Relaxed structures: P63/mmc Tl(0001) on Fd-3m LaRh2(111)

7 cells of Tl(0001) on 3 of LaRh2(111), with [1-540] along [1-21]; the film is strained by +0.9% and +0.9% in the plane and −0.7% along its normal. The learned potential PET-MAD placed the film on the substrate, for up to three pairs of terminations. DFT then relaxed up to 6 Å on each side of the interface, with the rest of the substrate held and the rest of the film rigid, and the same atoms of each slab alone.

The interface (La18Rh36Tl35), relaxed in r2SCAN+rVV10:
89
Lattice="0 9.3423 0 -8.0907 -4.6712 0 0 0 40.32" pbc="T T F"
La -8.082 -1.549 7.381
La -2.688 -1.549 7.381
La -5.385 3.122 7.381
Rh -5.388 -1.535 8.832
Rh -6.714 0.768 8.834
Rh -4.057 0.762 8.826
Rh -1.32 0.768 8.834
Rh -8.085 3.136 8.832
Rh -2.691 3.136 8.832
Rh -6.754 5.433 8.826
Rh -4.017 5.439 8.834
Rh -1.36 5.433 8.826
La -5.394 3.112 10.578
La -0.001 3.112 10.578
La -2.698 7.784 10.578
Rh -8.089 1.554 10.954
Rh -2.696 1.554 10.954
Rh -5.393 6.225 10.954
La -5.396 -0.001 11.576
La -0.003 -0.001 11.576
La -2.699 4.67 11.576
Rh -6.742 -2.336 13.214
Rh -4.045 -2.336 13.214
Rh -2.697 0 13.214
Rh -6.742 2.336 13.214
Rh -4.045 2.336 13.214
Rh -1.349 2.336 13.214
Rh -5.394 4.671 13.214
Rh 0 4.671 13.214
Rh -1.349 7.007 13.214
La -5.382 0.013 14.875
La -0.01 0.011 14.864
La -2.709 4.656 14.878
Rh 0 3.139 15.39
Rh -2.711 7.763 15.388
Rh -5.393 3.112 15.461
La -8.081 1.561 15.959
La -2.71 1.565 16.033
La -5.387 6.215 15.976
Rh -6.728 -0.813 17.587
Rh -4.052 -0.835 17.577
Rh -1.384 -0.755 17.551
Rh -0.027 1.583 17.553
Rh -6.776 3.912 17.626
Rh -1.312 3.919 17.597
Rh -2.644 6.237 17.607
Rh -5.365 1.521 17.687
Rh -4.009 3.895 17.688
La -7.76 1.772 19.303
La -5.4 5.827 19.35
La -3.026 1.736 19.491
Rh -5.37 -0.413 19.821
Rh -0.394 0.236 19.765
Rh -2.389 4.826 19.834
Tl -8.065 -1.565 20.074
Tl -2.66 -1.534 20.103
Tl -5.733 1.203 22.006
Tl -3.984 4.058 21.984
Tl -7.327 4.167 22.04
Tl -1.081 5.57 22.195
Tl -5.17 -1.889 22.27
Tl -1.325 1.83 22.846
Tl -2.944 -1.174 24.433
Tl -7.14 -0.876 24.601
Tl -5.801 5.306 24.627
Tl -4.426 1.918 24.675
Tl -7.856 2.516 24.706
Tl -2.417 4.642 24.826
Tl -5.428 -2.126 27.369
Tl -3.116 0.543 27.369
Tl -6.584 1.21 27.369
Tl -0.805 3.212 27.369
Tl -4.272 3.88 27.369
Tl -7.739 4.547 27.369
Tl -1.96 6.549 27.369
Tl -3.503 -1.461 30.098
Tl -6.971 -0.794 30.098
Tl -1.192 1.208 30.098
Tl -4.659 1.875 30.098
Tl -2.347 4.545 30.098
Tl -5.815 5.212 30.098
Tl -0.036 7.214 30.098
Tl -5.428 -2.126 32.887
Tl -3.116 0.543 32.887
Tl -6.584 1.21 32.887
Tl -0.805 3.212 32.887
Tl -4.272 3.88 32.887
Tl -7.739 4.547 32.887
Tl -1.96 6.549 32.887

The strained slab of P63/mmc Tl(0001) alone (Tl35), relaxed in r2SCAN+rVV10:
35
Lattice="0 9.3423 0 -8.0907 -4.6712 0 0 0 25.6" pbc="T T F"
Tl -5.57 -2.27 7.348
Tl -3.259 0.399 7.348
Tl -6.726 1.066 7.348
Tl -0.947 3.068 7.348
Tl -4.415 3.736 7.348
Tl -7.882 4.403 7.348
Tl -2.103 6.405 7.348
Tl -3.505 -1.426 10.102
Tl -6.972 -0.758 10.102
Tl -1.193 1.244 10.102
Tl -4.661 1.911 10.102
Tl -2.349 4.58 10.102
Tl -5.816 5.248 10.102
Tl -0.037 7.249 10.102
Tl -5.446 -2.156 12.8
Tl -3.135 0.513 12.8
Tl -6.602 1.18 12.8
Tl -0.823 3.182 12.8
Tl -4.29 3.85 12.8
Tl -7.758 4.517 12.8
Tl -1.979 6.519 12.8
Tl -3.521 -1.491 15.529
Tl -6.989 -0.824 15.529
Tl -1.21 1.178 15.529
Tl -4.677 1.845 15.529
Tl -2.365 4.514 15.529
Tl -5.833 5.182 15.529
Tl -0.054 7.184 15.529
Tl -5.446 -2.156 18.317
Tl -3.134 0.513 18.317
Tl -6.602 1.18 18.317
Tl -0.823 3.182 18.317
Tl -4.29 3.849 18.317
Tl -7.758 4.517 18.317
Tl -1.979 6.519 18.317

The interface (La18Rh36Tl35), relaxed in r2SCAN+rVV10:
89
Lattice="0 9.3423 0 -8.0907 -4.6712 0 0 0 38.4" pbc="T T F"
Rh -5.387 0.001 6.738
Rh -8.084 4.672 6.738
Rh -2.69 4.672 6.738
La -5.394 3.104 6.965
La 0 3.104 6.965
La -2.697 7.775 6.965
Rh -5.395 -1.579 8.768
Rh -6.756 0.78 8.772
Rh -4.029 0.775 8.776
Rh -1.362 0.78 8.772
Rh -2.698 3.092 8.768
Rh -6.726 5.446 8.776
Rh -1.332 5.446 8.776
Rh -4.059 5.451 8.772
Rh -0.001 7.764 8.768
La -5.396 3.107 10.368
La -0.002 3.107 10.368
La -2.699 7.778 10.368
Rh -8.089 1.551 10.978
Rh -2.696 1.551 10.978
Rh -5.393 6.222 10.978
La -5.396 -0.006 11.506
La -2.699 4.665 11.506
La -0.002 9.336 11.506
Rh -6.742 -2.336 13.18
Rh -4.045 -2.336 13.18
Rh -2.697 0 13.18
Rh -6.742 2.336 13.18
Rh -4.045 2.336 13.18
Rh -1.349 2.336 13.18
Rh -5.394 4.671 13.18
Rh 0 4.671 13.18
Rh -1.349 7.007 13.18
La -5.4 0.009 14.785
La -8.082 4.673 14.786
La -2.71 4.68 14.789
Rh -8.089 -1.55 15.394
Rh -2.701 -1.553 15.389
Rh -5.398 3.123 15.393
La -5.394 -3.095 15.823
La -2.688 1.561 15.77
La -0.006 6.221 15.796
Rh -4.052 -0.786 17.55
Rh -1.349 -0.776 17.546
Rh -5.395 1.568 17.54
Rh -8.074 -3.105 17.562
Rh -6.745 -0.781 17.583
Rh -6.738 3.901 17.552
Rh -4.061 3.905 17.566
Rh -1.342 3.902 17.558
Rh -2.695 6.243 17.565
La -2.72 1.588 18.916
La -8.044 1.592 18.981
La -5.378 6.195 19.04
Tl -2.681 -1.521 20.136
Tl -5.389 0.008 20.14
Tl -0.018 0.021 20.134
Tl -0.002 3.119 20.149
Tl -2.663 4.696 20.132
Tl -5.364 3.112 20.36
Tl -2.323 1.548 22.357
Tl -0.498 5.875 22.508
Tl -5.034 -2.15 22.609
Tl -7.003 4.359 23.193
Tl -5.444 1.202 23.415
Tl -3.535 4.379 23.362
Tl -7.931 -1.64 23.636
Tl -2.286 -1.238 23.686
Tl -6.253 -2.708 26.185
Tl -3.941 -0.039 26.185
Tl -7.408 0.629 26.185
Tl -1.629 2.631 26.185
Tl -5.097 3.298 26.185
Tl -2.785 5.967 26.185
Tl -0.473 8.636 26.185
Tl -4.328 -2.043 28.914
Tl -7.795 -1.376 28.914
Tl -2.016 0.626 28.914
Tl -5.484 1.293 28.914
Tl -3.172 3.963 28.914
Tl -6.639 4.63 28.914
Tl -0.86 6.632 28.914
Tl -6.253 -2.708 31.703
Tl -3.941 -0.039 31.703
Tl -7.408 0.628 31.703
Tl -1.629 2.63 31.703
Tl -5.097 3.298 31.703
Tl -2.785 5.967 31.703
Tl -0.473 8.636 31.703
